Relaxed point defects in RuCd2Cl6 (C2/m)

Each is one defect in a periodic cell, named by the atoms that it adds and removes. Nearby atoms may have rearranged, and its site needn't be the most stable one. Unless it was free, the lattice is the bulk crystal's, which may come from another functional.

One interstitial H atom (Cd12Cl36HRu6, charge +1), loosely relaxed in r2SCAN+rVV10:
55
Lattice="0 11.0711 0 9.8281 5.5356 -0.0621 4.4528 0 -11.4528" pbc="T T T"
Cd 7.72 1.914 -11.447
Cd 7.655 5.573 -11.434
Cd 7.715 9.231 -11.412
Ru 4.396 0.031 -11.258
Cl 5.286 5.565 -10.192
Cl 12.119 5.559 -10.175
Cl 12.228 9.244 -10.22
Cl 12.231 12.942 -10.214
Cl 5.341 1.972 -10.147
Cl 5.332 9.16 -10.137
Cl 8.849 3.736 -9.983
Cl 8.86 7.394 -9.979
Cl 8.857 11.108 -10.023
H 4.389 11.106 -9.671
Cl 7.61 5.558 -7.283
Cl 7.621 9.253 -7.298
Cl 7.62 12.938 -7.297
Cl 4.235 3.731 -7.096
Cl 4.235 7.403 -7.097
Cl 11.169 7.414 -7.127
Cl 4.243 11.106 -7.137
Cl 11.164 11.096 -7.117
Cl 11.168 14.784 -7.13
Cd 8.83 3.71 -5.868
Ru 12.077 5.561 -5.85
Cd 8.828 7.396 -5.869
Cd 8.825 11.09 -5.858
Ru 2.242 3.717 -5.765
Ru 12.069 12.94 -5.832
Cd 5.501 1.893 -5.721
Cd 5.492 5.567 -5.687
Cd 5.499 9.243 -5.725
Cl 3.152 1.862 -4.488
Cl 3.138 5.562 -4.467
Cl 10.105 5.55 -4.491
Cl 10.08 9.236 -4.486
Cl 3.151 9.254 -4.49
Cl 10.082 12.937 -4.485
Cl 6.714 3.718 -4.268
Cl 6.712 7.411 -4.267
Cl 6.676 11.098 -4.301
Cl 5.333 5.558 -1.567
Cl 5.316 9.274 -1.601
Cl 5.33 12.925 -1.611
Cl 8.894 11.103 -1.39
Cl 1.944 3.721 -1.349
Cl 8.904 7.34 -1.271
Cl 1.948 7.435 -1.339
Cl 8.899 14.865 -1.266
Cl 1.875 11.106 -1.214
Cd 6.466 7.442 -0.164
Cd 6.538 11.096 -0.157
Cd 6.463 3.674 -0.147
Ru 9.782 9.265 -0.075
Ru 9.784 12.94 -0.075

One interstitial H atom (Cd12Cl36HRu6, charge -1), loosely relaxed in r2SCAN+rVV10:
55
Lattice="0 11.0711 0 9.8281 5.5356 -0.0621 4.4528 0 -11.4528" pbc="T T T"
Cd 11.09 7.392 -11.485
Ru 4.513 0.083 -11.414
Cd 7.796 5.511 -11.369
Ru 4.53 3.717 -11.293
Cd 7.738 12.922 -11.192
Cl 5.275 9.153 -10.379
Cl 12.306 5.501 -10.182
Cl 12.321 12.842 -10.219
Cl 5.487 5.613 -10.063
Cl 12.324 9.258 -10.085
Cl 9.129 3.727 -9.984
Cl 8.91 7.417 -9.976
Cl 8.942 10.962 -9.94
Cl 5.562 2.074 -9.836
Cl 7.689 5.519 -7.25
Cl 7.619 9.216 -7.241
Cl 7.695 12.919 -7.228
Cl 4.222 3.711 -7.089
Cl 4.263 7.429 -7.094
Cl 11.172 7.381 -7.071
Cl 4.228 11.075 -7.075
Cl 11.192 11.073 -7.088
Cl 11.168 14.769 -7.063
Cd 5.507 5.569 -5.763
Cd 8.838 7.368 -5.81
Cd 8.842 11.046 -5.819
Cd 5.498 1.859 -5.749
Ru 2.264 3.691 -5.731
Ru 2.269 7.383 -5.746
Cd 5.499 9.252 -5.661
Ru 2.25 11.073 -5.718
Cd 8.838 14.75 -5.735
Cl 3.18 5.537 -4.459
Cl 10.148 12.872 -4.474
Cl 3.167 1.848 -4.442
Cl 10.104 5.533 -4.407
Cl 3.157 9.226 -4.43
Cl 10.106 9.21 -4.439
Cl 6.618 3.722 -4.298
Cl 6.702 7.384 -4.261
Cl 6.691 11.103 -4.26
Cl 8.557 13.85 -1.862
Cl 5.391 9.183 -1.556
Cl 5.457 5.551 -1.543
Cl 5.256 12.851 -1.494
Cl 2.018 7.264 -1.407
Cl 8.942 10.841 -1.336
Cl 2.049 11.181 -1.282
Cl 2.048 3.682 -1.223
Cl 9.021 7.484 -1.175
H 9.227 15.85 -1.141
Cd 6.794 14.751 -0.287
Ru 9.821 12.76 -0.167
Cd 3.199 9.207 -0.056
Cd 6.577 11.05 -0.138

One interstitial H atom (Cd12Cl36HRu6, atomic moments summing to 1 μB), loosely relaxed in r2SCAN+rVV10:
55
Lattice="0 11.0711 0 9.8281 5.5356 -0.0621 4.4528 0 -11.4528" pbc="T T T"
Ru 4.53 0.224 -11.39
Cd 7.766 5.509 -11.373
Ru 4.517 3.629 -11.341
Cd 7.8 12.939 -11.17
Cl 5.242 9.209 -10.416
Cl 12.315 5.543 -10.203
Cl 12.311 12.822 -10.214
Cl 5.433 5.509 -10.08
Cl 12.317 9.178 -10.125
Cl 9.112 3.748 -9.954
Cl 8.857 7.428 -10.003
Cl 8.924 10.942 -9.956
Cl 5.588 2.074 -9.815
Cl 7.676 5.517 -7.257
Cl 7.62 9.214 -7.243
Cl 7.69 12.91 -7.233
Cl 4.235 3.702 -7.074
Cl 4.266 7.416 -7.08
Cl 11.181 7.375 -7.075
Cl 4.242 11.071 -7.064
Cl 11.198 11.066 -7.087
Cl 11.184 14.763 -7.066
Cd 8.845 7.364 -5.823
Cd 8.85 11.042 -5.82
Cd 8.848 14.749 -5.768
Ru 2.267 3.684 -5.726
Cd 5.512 5.557 -5.736
Ru 2.27 7.376 -5.738
Cd 5.508 9.243 -5.651
Ru 2.258 11.07 -5.716
Cd 5.509 12.923 -5.719
Cl 10.136 12.876 -4.467
Cl 3.172 1.843 -4.436
Cl 3.179 5.529 -4.45
Cl 10.106 5.525 -4.416
Cl 3.161 9.221 -4.426
Cl 10.108 9.205 -4.439
Cl 6.657 3.709 -4.282
Cl 6.717 7.375 -4.253
Cl 6.712 11.093 -4.245
Cl 8.632 13.99 -1.756
Cl 5.402 9.181 -1.57
Cl 5.435 5.534 -1.536
Cl 5.289 12.837 -1.491
Cl 2.002 7.279 -1.394
Cl 8.967 7.471 -1.328
Cl 8.97 10.85 -1.326
Cl 2.052 11.241 -1.289
Cl 2.056 3.645 -1.224
H 9.259 15.974 -1.129
Cd 6.71 14.722 -0.235
Cd 6.563 7.374 -0.054
Cd 3.211 9.223 -0.111
Cd 6.574 11.024 -0.12
Ru 9.812 12.751 -0.144
